Relaxed point defects in GeSn2O6 (P42/mnm)

Each is one defect in a periodic cell, named by the atoms that it adds and removes. Nearby atoms may have rearranged, and its site needn't be the most stable one. Unless it was free, the lattice is the bulk crystal's, which may come from another functional.

O in place of one Sn atom (Ge10O61Sn19, charge -3, atomic moments summing to 0.9 μB), loosely relaxed in r2SCAN:
90
Lattice="0 4.6469 9.2625 9.2939 4.6469 0 -4.6469 9.2939 0" pbc="T T T"
Ge 0.009 9.292 0
O 1.35 10.65 0.046
Ge 4.628 13.945 0.099
O 8.37 5.552 1.341
O -3.724 8.416 1.334
O 0.874 3.782 1.448
O 5.513 3.773 1.44
O 3.731 5.484 1.444
O -0.875 5.555 1.442
O 0.875 8.405 1.445
O 5.529 8.382 1.412
O -0.909 10.144 1.449
O 3.777 10.13 1.404
Sn 2.319 2.326 1.482
Sn 7.011 6.919 1.545
Sn -2.381 7.032 1.546
Sn 2.324 6.964 1.521
Sn 2.406 11.674 1.594
Sn 4.662 9.296 3.044
Sn -0.027 4.646 3.079
Sn 4.67 4.641 3.082
Sn -0.013 9.28 3.085
O 3.186 3.179 3.159
O 1.434 6.093 3.158
O 5.988 6.173 3.162
O -1.412 7.814 3.188
O 3.201 7.828 3.159
O 7.838 7.848 3.192
O 1.403 10.703 3.162
O 6.176 10.653 3.158
O -3.128 10.794 3.227
O 3.179 12.455 3.231
O 5.162 14.561 3.512
O 0.974 3.698 4.634
O -0.935 5.609 4.629
O 3.629 5.577 4.611
Ge 2.316 6.958 4.611
O 0.978 8.317 4.625
O 5.603 8.334 4.601
O 3.685 10.191 4.628
O -0.972 10.262 4.642
Ge 2.36 11.616 4.586
O 0.911 12.969 4.648
Ge 6.922 6.982 4.653
Ge 6.982 11.575 4.652
Ge -2.273 11.682 4.691
O 5.658 12.732 4.762
O 3.326 14.871 4.823
Sn 4.642 13.932 5.939
O 1.439 6.092 6.068
O -1.356 7.783 6.111
O 3.203 7.823 6.066
O 7.786 7.897 6.116
O 6.206 10.59 6.134
O 1.44 10.731 6.055
O -3.197 10.764 6.055
O 3.2 12.441 6.066
O -1.433 12.511 6.122
Sn -0.032 4.643 6.202
O 5.886 6.253 6.154
Sn 0.003 9.285 6.168
Sn 4.674 9.264 6.17
Sn 0.002 13.969 6.177
Sn 2.315 6.97 7.697
Sn -2.363 11.616 7.741
Sn 2.33 11.611 7.684
Sn 6.971 11.616 7.725
O 5.515 13.058 7.728
O 3.778 14.773 7.75
Sn 2.331 16.217 7.738
O 0.895 8.448 7.813
O 5.511 8.4 7.836
O 3.743 10.133 7.789
O -0.876 10.189 7.785
O 8.439 10.182 7.827
O -3.77 13.073 7.792
O 0.909 13.094 7.798
O -0.902 14.797 7.825
O 1.365 6.045 9.229
O 3.297 7.936 9.239
O -1.379 7.995 9.245
Ge 4.655 9.296 9.25
O 1.345 10.661 9.24
O 5.937 10.682 9.242
O -1.295 12.546 9.237
O 3.296 12.55 9.237
Ge 4.669 13.909 9.186
O 6.027 15.244 9.244
O 3.279 17.198 9.238
Ge -0.031 9.317 9.255

O in place of one Sn atom (Ge10O61Sn19, charge +1, atomic moments summing to 2.6 μB), loosely relaxed in r2SCAN:
90
Lattice="0 4.6469 9.2625 9.2939 4.6469 0 -4.6469 9.2939 0" pbc="T T T"
O 1.356 1.344 0.001
O -1.346 3.297 0.005
O 3.295 3.276 0.038
Ge 4.636 4.642 0.006
Ge 0.004 4.661 0.011
O 1.35 6.03 0.029
O -1.331 7.94 0.002
O 3.3 7.971 0.024
Ge 0.008 9.307 0.006
O 6.004 10.669 0.009
O 8.269 5.47 1.279
O 0.881 3.761 1.447
O 3.773 10.238 1.449
O 5.448 13.005 1.375
O 5.543 3.808 1.458
O -0.878 5.523 1.461
O 3.775 5.534 1.454
Sn 6.954 6.996 1.542
O 0.913 8.46 1.46
O 5.511 8.453 1.462
O -0.858 10.172 1.465
Sn 2.339 11.684 1.487
Sn 2.284 2.267 1.582
Sn -2.316 7.016 1.56
Sn 2.338 6.987 1.566
Sn 0.027 4.623 3.072
Sn 4.626 4.656 3.095
Sn 0.043 9.329 3.092
Sn 4.621 9.365 3.079
O 1.446 6.114 3.193
O 6.043 6.141 3.183
O 7.843 7.821 3.197
O -1.402 7.852 3.198
O 3.212 7.876 3.196
O -3.23 10.724 3.241
O 6.156 10.714 3.178
O 1.531 10.845 3.175
O -1.423 12.486 3.173
O 3.162 12.701 3.278
O 3.931 13.926 3.411
O 3.563 14.637 4.534
O 0.998 3.672 4.608
O -0.937 5.555 4.631
O 3.668 5.623 4.638
Ge -2.208 6.908 4.618
Ge 2.328 6.986 4.641
Ge 6.828 7.085 4.597
O 1.006 8.373 4.63
O 5.571 8.415 4.642
O -0.924 10.26 4.638
O 3.668 10.334 4.631
Ge -2.305 11.59 4.611
Ge 2.278 11.638 4.721
O 5.638 12.771 4.733
O 0.949 12.988 4.659
O 6.077 6.107 6.031
O 7.893 7.75 6.004
O 1.454 6.113 6.087
O -1.373 7.794 6.089
O 3.197 7.864 6.095
O -3.2 10.722 6.065
O 1.444 10.756 6.132
O 6.082 10.78 6.069
O -1.455 12.47 6.074
O 3.214 12.496 6.121
Sn 0.048 4.61 6.158
Sn 0.014 9.283 6.19
Sn 4.596 9.344 6.193
Sn -0.036 13.947 6.182
Sn 4.708 13.905 6.173
Sn 2.327 6.983 7.745
Sn -2.313 11.61 7.726
Sn 7.007 11.611 7.729
Sn 2.312 16.246 7.677
O 0.892 8.438 7.834
O 5.529 8.442 7.79
O 8.424 10.131 7.767
O -0.877 10.162 7.815
O 3.754 10.186 7.841
Sn 2.318 11.649 7.77
O -3.755 13.051 7.788
O 0.882 13.096 7.811
O 5.557 13.069 7.828
O -0.878 14.824 7.818
O 3.781 14.803 7.774
Ge -4.633 13.929 9.245
O 1.355 15.322 9.249
O 3.302 17.203 9.192
O 5.989 10.668 9.254
Ge 4.656 13.961 9.258

Ge in place of one O atom (Ge11O59Sn20, charge +2), loosely relaxed in r2SCAN:
90
Lattice="0 4.6469 9.2625 9.2939 4.6469 0 -4.6469 9.2939 0" pbc="T T T"
Ge 4.705 4.693 0.003
O 6.174 5.949 0
O 3.259 7.986 0
Ge 4.584 9.361 0.004
O 1.373 10.626 0.007
O 3.158 12.545 0.005
O 0.876 3.692 1.427
O -0.827 5.497 1.416
O 3.845 5.583 1.437
O 0.821 8.356 1.426
O 5.484 8.495 1.435
O -0.834 10.179 1.448
O 5.514 3.779 1.466
Sn 2.34 6.969 1.531
O 3.759 10.214 1.463
Sn 2.465 2.419 1.572
Sn -2.299 6.865 1.587
Sn 6.902 7.104 1.595
O -3.554 8.469 1.574
Sn 2.264 11.591 1.592
O 8.173 5.529 1.682
Sn 0.037 4.64 3.089
Sn 4.687 4.708 3.103
Sn 0.002 9.251 3.096
Sn 4.609 9.313 3.117
O -3.165 10.779 3.134
Sn 4.675 13.95 3.122
O 3.258 3.24 3.207
O 1.478 6.076 3.16
O 6.019 6.224 3.215
O -1.394 7.777 3.181
O 3.201 7.842 3.172
O 7.839 7.912 3.201
O 1.431 10.719 3.208
O 6.079 10.734 3.206
O 3.233 12.468 3.175
O 1.009 3.677 4.616
O -0.951 5.618 4.62
Ge -2.311 6.983 4.63
Ge 2.339 6.963 4.626
Ge 6.972 7.01 4.643
O 0.994 8.31 4.624
O -0.96 10.234 4.611
O 3.655 10.268 4.645
Ge -2.294 11.601 4.615
Ge 2.334 11.626 4.635
O 1.009 12.995 4.612
O 5.633 13.009 4.635
O 3.665 14.93 4.615
O 3.668 5.602 4.65
O 5.634 8.383 4.653
O -3.201 10.716 6.04
Sn 0.025 4.647 6.125
O 1.467 6.122 6.104
O 6.08 6.085 6.06
O 7.873 7.826 6.098
O -1.442 7.897 6.058
O 3.234 7.887 6.054
O 1.459 10.745 6.097
O 6.032 10.849 6.053
O -1.377 12.409 6.063
O 3.186 12.509 6.094
Sn 0.045 9.285 6.151
Sn 4.673 9.348 6.171
Sn 0.01 13.898 6.153
Sn 4.604 13.967 6.155
O 8.178 10.178 7.577
Sn 2.447 7.038 7.684
Sn -2.301 11.508 7.659
Sn 2.338 11.613 7.729
Sn 6.901 11.752 7.666
O -3.566 13.101 7.67
Sn 2.26 16.237 7.686
O 0.879 8.345 7.818
O 5.516 8.428 7.805
O -0.832 10.138 7.826
O 3.849 10.237 7.832
O 0.828 13.005 7.83
O 5.481 13.141 7.831
O -0.806 14.833 7.794
O 3.762 14.868 7.807
O -1.564 12.778 9.249
Ge -3.162 14.091 9.247
O -1.321 7.881 9.26
O 3.332 8.005 9.255
Ge 0.05 9.253 9.251
Ge 8.49 9.552 9.26
O 1.403 10.597 9.261
Ge 0.072 13.957 9.256
O 5.996 15.34 9.258

Ge in place of one O atom (Ge11O59Sn20, charge +4), loosely relaxed in r2SCAN:
90
Lattice="0 4.6469 9.2625 9.2939 4.6469 0 -4.6469 9.2939 0" pbc="T T T"
Ge 8.852 4.573 0
O 5.944 10.674 0.004
O -3.692 8.565 1.308
O 0.848 3.746 1.432
O -0.85 5.543 1.441
O 3.796 5.504 1.44
O 8.429 5.58 1.438
O 5.485 8.457 1.436
O -0.991 10.102 1.359
O 5.514 3.758 1.453
Sn 2.342 6.932 1.536
Sn 6.949 7.062 1.543
O 0.865 8.399 1.472
O 3.741 10.182 1.454
Sn 2.435 2.545 1.628
Sn -2.379 6.837 1.586
Sn 2.266 11.574 1.601
Sn -0.004 4.662 3.105
Sn 4.716 4.706 3.103
O -1.516 7.857 3.135
Sn -0.042 9.257 3.115
Sn 4.599 9.282 3.099
O -3.163 10.793 3.126
O 3.209 12.515 3.15
Sn 4.659 13.998 3.103
O 1.458 6.07 3.164
O 6.121 6.145 3.164
O 3.186 7.826 3.164
O 7.859 7.88 3.173
O 1.391 10.726 3.2
O 6.045 10.741 3.217
O -1.387 12.551 3.266
O 0.975 3.701 4.647
O 3.678 5.616 4.638
O -0.953 5.665 4.634
Ge -2.334 7.004 4.639
Ge 2.322 6.959 4.599
Ge 6.979 7.013 4.622
O 0.941 8.29 4.626
O 5.64 8.359 4.622
O -0.998 10.262 4.63
O 3.67 10.282 4.623
Ge -2.337 11.624 4.648
Ge 2.324 11.62 4.635
O 0.98 12.973 4.633
O 5.605 13.007 4.615
O 3.67 14.944 4.621
O 3.252 7.904 5.991
O 1.502 6.122 6.13
O 6.049 6.089 6.05
O -1.456 7.887 6.081
O 7.867 7.873 6.111
Sn 4.701 9.354 6.147
O -3.264 10.74 6.055
O 1.446 10.728 6.083
O 6.116 10.79 6.094
O -1.499 12.478 6.135
O 3.184 12.481 6.083
Sn -0.035 13.899 6.145
Sn 0.018 4.702 6.158
Sn 0.004 9.3 6.156
Sn 4.589 13.933 6.16
Sn 2.435 7.186 7.628
Sn -2.378 11.474 7.684
Sn 2.343 11.575 7.708
Sn 6.946 11.708 7.715
Sn 2.264 16.222 7.656
O 0.846 8.383 7.828
O 5.512 8.407 7.799
O -0.854 10.178 7.817
O 3.794 10.151 7.815
O 8.439 10.233 7.825
O 0.872 13.047 7.787
O 5.483 13.106 7.819
O 3.739 14.832 7.805
O -3.69 13.204 7.949
O -0.981 14.745 7.898
O -1.366 7.978 9.261
O 3.326 7.954 9.259
Ge 0.001 9.306 9.261
Ge 4.72 9.336 9.258
O 1.356 10.64 9.256
O 6.083 10.639 9.259
O 3.232 12.598 9.255
O -1.465 12.651 9.261
Ge 0.239 13.908 9.261
Ge 4.57 13.94 9.26
Ge -2.49 14.21 9.253
O 1.344 15.319 9.261
O 3.18 17.119 9.259

Ge in place of one O atom (Ge11O59Sn20, charge +6), loosely relaxed in r2SCAN:
90
Lattice="0 4.6469 9.2625 9.2939 4.6469 0 -4.6469 9.2939 0" pbc="T T T"
Ge 0.056 0.044 0.005
O 1.396 1.386 0.029
O 1.38 5.902 0.025
O 6.08 5.944 0.013
O 6.035 10.646 0.029
O -1.33 3.277 0.054
O 3.275 12.711 0.121
Sn 2.593 2.379 1.398
O 5.373 3.693 1.447
O -0.817 5.443 1.399
O 0.895 8.385 1.403
O -3.627 8.488 1.416
O 3.742 10.266 1.408
O 3.83 5.562 1.453
Sn -2.248 6.934 1.516
Sn 2.403 7.016 1.489
Sn 6.809 7.017 1.513
O 5.472 8.497 1.485
O -0.861 10.1 1.466
Sn 2.164 11.553 1.513
O 8.618 5.672 1.792
O 0.792 3.291 1.91
Sn 4.651 4.661 3.098
Sn 0.074 4.939 3.082
Sn 0.056 9.191 3.068
Sn 4.522 9.413 3.065
Sn 4.678 13.214 3.098
Ge -0.056 2.191 3.155
O 1.619 6.082 3.152
O 6.134 6.129 3.237
O -1.33 7.685 3.178
O 3.194 7.901 3.164
O 7.803 7.924 3.217
O 1.388 10.686 3.198
O 5.943 10.944 3.164
O -1.474 12.367 3.207
O 2.92 12.503 3.164
O 4.11 14.86 4.334
O 0.86 3.331 4.429
O -0.984 5.533 4.642
O 3.741 5.656 4.626
Ge 2.401 7.009 4.623
O 0.981 8.271 4.63
O 5.52 8.482 4.608
O -1.026 10.173 4.582
O 3.646 10.368 4.644
Ge -2.269 6.938 4.679
Ge 6.681 7.149 4.694
Ge 2.196 11.596 4.662
O 0.848 12.932 4.65
O 5.799 13.013 4.698
Ge -2.071 11.655 4.805
O 1.479 5.991 6.002
O 7.857 7.821 6.011
O 3.164 12.601 6.019
O -1.373 7.776 6.091
O 3.189 7.865 6.085
Sn 0.021 9.246 6.14
O 1.427 10.73 6.111
O 6.127 10.732 6.088
O -3.134 10.763 6.081
O 1.513 15.399 6.082
Sn -0.031 4.643 6.216
Sn 4.58 9.386 6.199
O -1.474 12.618 6.161
Sn 0.031 14.009 6.201
Sn 4.711 13.954 6.199
Sn 2.286 6.931 7.659
O -0.912 10.179 7.722
Sn 6.987 11.628 7.728
Sn 2.331 11.656 7.706
O 0.826 8.369 7.805
O 5.529 8.453 7.785
O 3.819 10.278 7.833
Sn -2.352 11.633 7.757
O 0.865 13.048 7.792
O -3.801 13.058 7.821
O 5.547 13.08 7.835
O -0.88 14.829 7.83
O 3.84 14.913 7.785
Sn 2.373 16.344 7.754
O 8.458 10.203 7.854
O 3.238 8.057 9.14
Ge -0.08 9.353 9.103
Ge 4.661 9.326 9.237
O 3.293 12.648 9.223
Ge 0.015 13.899 9.226
Ge 4.637 13.997 9.249
O 1.342 15.29 9.191
O -1.325 12.552 9.256

Ge in place of one O atom (Ge11O59Sn20, charge +3, atomic moments summing to 0.8 μB), loosely relaxed in r2SCAN:
90
Lattice="0 4.6469 9.2625 9.2939 4.6469 0 -4.6469 9.2939 0" pbc="T T T"
O -1.367 3.337 0.001
Ge 4.667 4.629 0.001
Ge 4.584 9.342 0.003
O 1.357 10.606 0.006
O 3.167 12.514 0.002
O 0.853 3.689 1.429
O -0.797 5.542 1.426
O 3.904 5.608 1.411
O 0.798 8.349 1.424
O 5.442 8.431 1.434
O -0.879 10.171 1.436
O 5.518 3.757 1.45
Sn 2.348 6.974 1.527
O -3.676 8.401 1.512
O 3.788 10.222 1.465
Sn 2.423 2.411 1.59
O 8.385 5.69 1.633
Sn -2.328 6.846 1.587
Sn 6.96 7.171 1.625
Sn 2.258 11.547 1.593
Sn 0.055 4.665 3.096
Sn 4.704 4.709 3.098
Sn -0.017 9.247 3.093
Sn 4.607 9.303 3.124
O -3.139 10.738 3.15
Sn 4.679 13.936 3.118
O 3.238 3.265 3.199
O 1.518 6.063 3.153
O 6.101 6.178 3.187
O -1.456 7.816 3.165
O 3.185 7.86 3.168
O 7.833 7.97 3.241
O 1.445 10.691 3.213
O 6.109 10.683 3.213
O 3.182 12.514 3.153
O 0.991 3.655 4.618
O 3.705 5.635 4.636
O -0.903 5.66 4.631
Ge -2.303 6.974 4.624
Ge 2.347 6.97 4.618
O 0.97 8.285 4.618
O -0.926 10.276 4.611
O 3.698 10.313 4.646
Ge -2.291 11.602 4.618
Ge 2.333 11.636 4.635
O 0.977 12.97 4.618
O 5.591 12.951 4.635
O 3.692 14.954 4.616
Ge 6.976 7.009 4.652
O 5.605 8.344 4.656
O -1.458 7.961 6.02
O -3.185 10.684 6.038
Sn 0.035 4.637 6.135
O 1.508 6.086 6.089
O 3.218 7.921 6.054
O 7.836 7.864 6.124
Sn 0.062 9.306 6.143
O 1.499 10.729 6.099
O 6.129 10.791 6.087
O -1.432 12.444 6.077
O 3.167 12.53 6.092
O 1.44 15.351 6.055
Sn 4.689 9.359 6.175
Sn -0.016 13.899 6.153
Sn 4.605 13.959 6.151
O -0.893 5.696 7.632
Sn 6.966 11.822 7.639
Sn 2.416 7.044 7.661
Sn -2.319 11.493 7.661
Sn 2.343 11.626 7.727
O -3.669 13.043 7.732
Sn 2.251 16.193 7.682
O 0.854 8.338 7.818
O 5.512 8.402 7.817
O -0.799 10.179 7.818
O 0.799 13 7.829
O 5.438 13.074 7.831
O -0.863 14.822 7.81
O 3.784 14.87 7.807
O 3.902 10.263 7.856
O 3.283 7.98 9.256
Ge 0.057 9.286 9.254
Ge 8.142 9.601 9.261
O 6.386 10.479 9.26
O 1.44 10.584 9.258
O 3.224 12.661 9.261
O -1.614 12.778 9.254
Ge 0.047 13.947 9.257
Ge -3.188 14.025 9.251
O 6.026 15.267 9.255

Ge in place of one O atom (Ge11O59Sn20, charge +5, atomic moments summing to 0.7 μB), loosely relaxed in r2SCAN:
90
Lattice="0 4.6469 9.2625 9.2939 4.6469 0 -4.6469 9.2939 0" pbc="T T T"
O 1.378 1.392 0.024
O -1.34 3.261 0.038
O 1.378 5.908 0.036
O 6.057 5.962 0.009
O 6.016 10.654 0.022
O 3.273 12.687 0.108
Sn 2.532 2.367 1.428
O 5.413 3.708 1.45
O -0.864 5.474 1.402
O 0.896 8.396 1.416
O -3.656 8.483 1.41
O 3.747 10.226 1.424
O 3.806 5.533 1.455
Sn -2.28 6.954 1.514
Sn 2.397 7.01 1.5
Sn 6.853 6.997 1.519
O 5.506 8.484 1.479
O -0.862 10.115 1.469
Sn 2.183 11.535 1.512
O 8.575 5.653 1.718
O 0.791 3.477 1.773
Ge 0.111 2.17 3.14
Sn 4.655 4.656 3.099
Sn 0.026 4.951 3.084
Sn 0.041 9.201 3.082
Sn 4.573 9.377 3.079
Sn 4.647 13.339 3.083
O 1.572 6.12 3.161
O 6.115 6.128 3.214
O -1.357 7.714 3.178
O 3.215 7.882 3.171
O 7.892 7.871 3.194
O 1.392 10.684 3.199
O 5.947 10.938 3.172
O -1.474 12.389 3.205
O 2.955 12.466 3.168
O 3.93 14.939 4.399
O 0.884 3.475 4.459
O 3.718 5.626 4.628
Ge 2.395 7.004 4.628
O 0.982 8.286 4.643
O 5.598 8.439 4.608
O -1.017 10.187 4.599
O 3.65 10.323 4.643
O 0.873 12.93 4.644
O -1.014 5.556 4.654
Ge -2.296 6.961 4.668
Ge 6.796 7.079 4.67
Ge 2.212 11.575 4.668
O 5.76 13.062 4.676
Ge -2.088 11.66 4.789
O 1.473 6.014 6.011
O 7.879 7.814 6.031
O 3.163 12.571 6.029
O -1.407 7.805 6.085
O 3.21 7.848 6.084
O 1.423 10.724 6.116
O -3.173 10.795 6.063
O 6.093 10.762 6.079
O 1.526 15.385 6.079
Sn -0.009 4.629 6.197
Sn 0.013 9.25 6.164
Sn 4.611 9.351 6.185
O -1.443 12.583 6.164
Sn 0.044 13.995 6.197
Sn 4.667 13.974 6.187
Sn 2.299 6.929 7.666
Sn 2.329 11.632 7.716
Sn 6.974 11.629 7.719
Sn 2.372 16.339 7.749
O 0.844 8.368 7.815
O 5.538 8.447 7.789
O -0.904 10.157 7.766
O 3.807 10.238 7.821
O 8.441 10.19 7.832
Sn -2.34 11.62 7.756
O 0.874 13.043 7.802
O -3.787 13.064 7.822
O 5.54 13.095 7.815
O -0.877 14.818 7.823
O 3.82 14.897 7.798
O 3.265 8.012 9.165
Ge -0.054 9.305 9.168
Ge 4.66 9.314 9.24
O 3.307 12.621 9.23
Ge 0.011 13.901 9.233
O 1.339 15.288 9.194
Ge 0.033 4.694 9.261
O -1.335 12.564 9.259
Ge 4.645 13.981 9.252

Sn in place of one O atom (Ge10O59Sn21, charge +2), loosely relaxed in r2SCAN:
90
Lattice="0 4.6469 9.2625 9.2939 4.6469 0 -4.6469 9.2939 0" pbc="T T T"
Sn 0.262 1.401 0.01
O -1.17 3.125 0.005
O 6.036 6.078 0.004
O 3.278 7.97 0
Ge 4.545 9.35 0.008
O 1.278 10.635 0.004
O 5.805 10.973 0.002
O 3.178 12.46 0.003
Ge 4.924 12.881 0.002
O 0.917 3.787 1.447
O -0.878 5.448 1.402
O 0.83 8.387 1.442
O 5.565 8.581 1.405
O -0.92 10.135 1.431
O 5.52 3.82 1.453
O 3.812 5.588 1.456
O 3.714 10.19 1.472
Sn 2.483 2.434 1.569
O 8.373 5.692 1.65
Sn -2.221 6.912 1.62
Sn 2.342 7.002 1.551
Sn 6.88 7.06 1.602
Sn 2.219 11.593 1.582
O 5.486 12.793 1.771
Sn 0.017 4.644 3.099
Sn 4.675 4.704 3.106
Sn 0.005 9.281 3.092
Sn 4.634 9.349 3.108
O -3.152 10.748 3.131
O 3.244 3.247 3.21
O 1.461 6.096 3.16
O 6.058 6.174 3.22
O -1.417 7.849 3.21
O 3.2 7.88 3.175
O 7.788 7.949 3.206
O 1.42 10.731 3.208
O 6.191 10.659 3.228
O 3.118 12.548 3.177
Sn 4.61 13.976 3.16
O 0.971 3.655 4.609
O 3.667 5.634 4.634
O -0.914 5.679 4.614
Ge -2.326 7.003 4.637
Ge 2.325 6.973 4.619
O 0.978 8.311 4.627
O 5.57 8.356 4.639
O -0.925 10.279 4.603
O 3.68 10.333 4.628
Ge -2.316 11.594 4.606
Ge 2.316 11.66 4.637
O 0.967 13 4.635
O 5.567 12.966 4.649
Ge 6.95 7.044 4.655
O 3.679 14.992 4.674
O 3.227 7.913 6.036
O -3.094 10.636 6.031
O -1.404 12.462 6.035
Sn -0.01 4.675 6.113
O 1.498 6.111 6.11
O 6.04 6.105 6.063
O -1.495 7.937 6.063
O 7.765 7.911 6.105
Sn 0.02 9.297 6.137
O 1.454 10.758 6.091
O 6.081 10.796 6.068
O 3.188 12.546 6.094
Sn 4.657 9.364 6.159
Sn -0.022 13.937 6.156
Sn 4.641 13.986 6.182
O -3.801 12.784 7.492
O -0.9 5.696 7.621
Sn -2.218 11.555 7.637
Sn 2.475 7.085 7.675
Sn 2.331 11.655 7.708
Sn 6.893 11.706 7.675
Sn 2.211 16.237 7.692
O 0.911 8.434 7.799
O 5.515 8.471 7.81
O -0.878 10.09 7.845
O 3.807 10.245 7.809
O 0.822 13.044 7.81
O -0.931 14.784 7.823
O 3.714 14.838 7.805
O 5.572 13.226 7.878
O 3.357 8.032 9.255
Ge 0.105 9.347 9.256
Ge 4.696 9.386 9.261
O 1.391 10.68 9.26
O -1.435 12.589 9.259
Ge -0.022 13.912 9.259

Sn in place of one O atom (Ge10O59Sn21, charge +4), loosely relaxed in r2SCAN:
90
Lattice="0 4.6469 9.2625 9.2939 4.6469 0 -4.6469 9.2939 0" pbc="T T T"
O 1.393 1.334 0.022
O -1.352 3.3 0.01
O 3.279 8.068 0.029
O 6.06 10.644 0.045
Ge 4.648 13.939 0.05
O 3.264 12.61 0.081
Sn 2.462 2.39 1.44
O 5.391 3.778 1.444
O -0.802 5.493 1.447
O 3.767 5.583 1.424
O 0.846 8.413 1.435
O 5.526 8.427 1.407
O 0.908 3.738 1.456
O 8.432 5.535 1.484
Sn -2.122 6.988 1.479
Sn 2.295 6.984 1.5
Sn 6.942 6.955 1.497
O -0.841 10.181 1.464
Sn 2.131 11.624 1.516
O -3.721 8.366 1.552
O 3.887 10.41 1.635
Sn 0.085 4.695 3.085
Sn 4.608 4.732 3.082
Sn 4.657 9.09 3.068
Sn 0.02 9.269 3.097
Sn -4.374 10.698 3.097
Sn 4.693 12.059 3.108
O 3.158 3.184 3.182
O 1.479 6.117 3.176
O 6.056 6.194 3.185
O 8.037 7.708 3.152
O -1.374 7.791 3.197
O 3.122 7.872 3.167
O 1.409 10.73 3.206
O 6.181 10.695 3.156
O 2.873 12.691 3.185
O 3.829 10.479 4.47
O 0.983 3.598 4.613
O -0.909 5.552 4.636
O 3.669 5.662 4.636
Ge 2.306 6.996 4.641
O 0.948 8.328 4.649
O 5.67 8.367 4.634
O -0.996 10.271 4.61
O 0.81 12.993 4.645
O 5.692 12.966 4.58
O 3.681 14.924 4.628
Ge -2.13 6.941 4.699
Ge 6.954 6.971 4.674
Ge 2.129 11.691 4.658
Ge -2.142 11.734 4.76
O 3.193 7.928 6.042
O -3.154 10.737 6.04
O 3.158 12.545 6.026
O 1.472 6.074 6.069
O -1.388 7.852 6.107
O 7.867 7.865 6.07
O 1.472 10.74 6.087
O 6.157 10.757 6.059
Sn 4.66 13.937 6.14
O 1.481 15.413 6.102
Sn 0.04 4.62 6.221
Sn 0.016 9.317 6.187
Sn 4.669 9.356 6.16
O -1.429 12.568 6.181
Sn -0.002 14.039 6.205
Sn 2.314 6.982 7.684
Sn -2.345 11.586 7.735
Sn 6.999 11.621 7.729
Sn 2.348 11.687 7.722
Sn 2.371 16.327 7.732
O 0.87 8.402 7.802
O 5.529 8.452 7.791
O -0.867 10.173 7.814
O 8.445 10.164 7.837
O 3.815 10.269 7.772
O 0.886 13.097 7.792
O 5.534 13.074 7.779
O -0.859 14.881 7.832
O 3.844 14.888 7.799
O -3.79 13.023 7.865
O 3.286 8.016 9.174
Ge 0.031 9.272 9.236
Ge 4.64 9.35 9.218
O 6.017 10.642 9.247
O 1.383 10.65 9.226
O -1.333 12.623 9.206
Ge 0.018 13.949 9.235
Ge 4.691 13.992 9.222
O 1.383 15.276 9.224

Sn in place of one O atom (Ge10O59Sn21, charge +6), loosely relaxed in r2SCAN:
90
Lattice="0 4.6469 9.2625 9.2939 4.6469 0 -4.6469 9.2939 0" pbc="T T T"
O 1.271 6.026 0.012
O 6.017 6.015 0.056
O 3.349 12.537 0.061
Sn 2.43 2.388 1.398
O -0.971 5.407 1.401
O 3.694 5.49 1.363
O -3.622 8.484 1.412
O 0.938 8.47 1.368
O 3.662 10.118 1.419
O 0.92 3.757 1.523
O 5.515 3.813 1.459
O 8.509 5.482 1.536
Sn -2.325 6.914 1.484
Sn 2.362 7.015 1.472
Sn 7.076 6.978 1.533
O 5.607 8.456 1.457
O -0.946 10.098 1.485
Sn 2.164 11.536 1.494
Sn 4.61 4.816 2.981
Sn 0.013 4.856 3.03
Sn 0.026 9.092 3.031
Sn 4.624 9.325 3.018
Sn 4.547 13.526 2.992
O 1.431 6.25 3.136
O -1.374 7.671 3.145
O 3.31 7.787 3.13
O 5.938 10.875 3.138
O -1.465 12.423 3.147
O 6.122 6.155 3.178
O 1.205 10.769 3.21
O 3.028 12.336 3.18
O 8.09 7.702 3.319
O 1.075 4.044 4.623
O -1.119 5.527 4.607
O 3.664 5.6 4.6
Ge 2.394 7.037 4.588
Ge 6.746 7.116 4.602
O 1.082 8.385 4.621
O 5.672 8.517 4.602
O -1.047 10.027 4.592
O 3.593 10.138 4.605
Ge 2.303 11.405 4.619
Ge 6.938 11.581 4.601
Ge -0.713 11.739 4.624
O 0.735 12.89 4.579
O 5.729 13.05 4.564
O 3.79 14.694 4.552
Sn -4.336 11.596 4.839
O 6.143 6.158 6.036
O 1.444 6.257 6.047
O 8.045 7.746 5.97
O 1.212 10.795 6.019
O 3.091 12.384 6.009
O -1.383 7.675 6.077
O 3.34 7.781 6.05
O 5.952 10.886 6.067
O -1.357 12.481 6.102
Sn -0.024 4.95 6.221
Sn 0.007 9.112 6.202
Sn 4.635 9.336 6.187
O -3.304 10.601 6.168
Sn 4.651 13.612 6.241
Sn -0.008 14.104 6.222
Sn 2.377 7.014 7.685
Sn -2.332 11.58 7.706
Sn 2.219 11.582 7.716
O -3.757 13.112 7.717
O 3.736 14.718 7.743
Sn 2.416 16.267 7.743
O 0.974 8.46 7.834
O 5.658 8.496 7.753
O -0.93 10.068 7.764
O 3.731 10.165 7.793
Sn 6.943 11.584 7.754
O 0.893 13.13 7.763
O -0.966 14.778 7.827
O 8.331 10.116 7.874
O 5.576 13.039 7.885
O 1.345 6.06 9.226
O -1.255 7.85 9.248
O 3.414 7.924 9.181
Ge 0.002 9.264 9.24
Ge 4.706 9.32 9.212
O -1.32 12.51 9.228
O 3.317 12.547 9.191
Ge -0.039 13.913 9.23
O 1.251 15.345 9.181
O 5.917 15.339 9.234
Ge -4.6 13.931 9.251
Ge 4.624 13.938 9.259
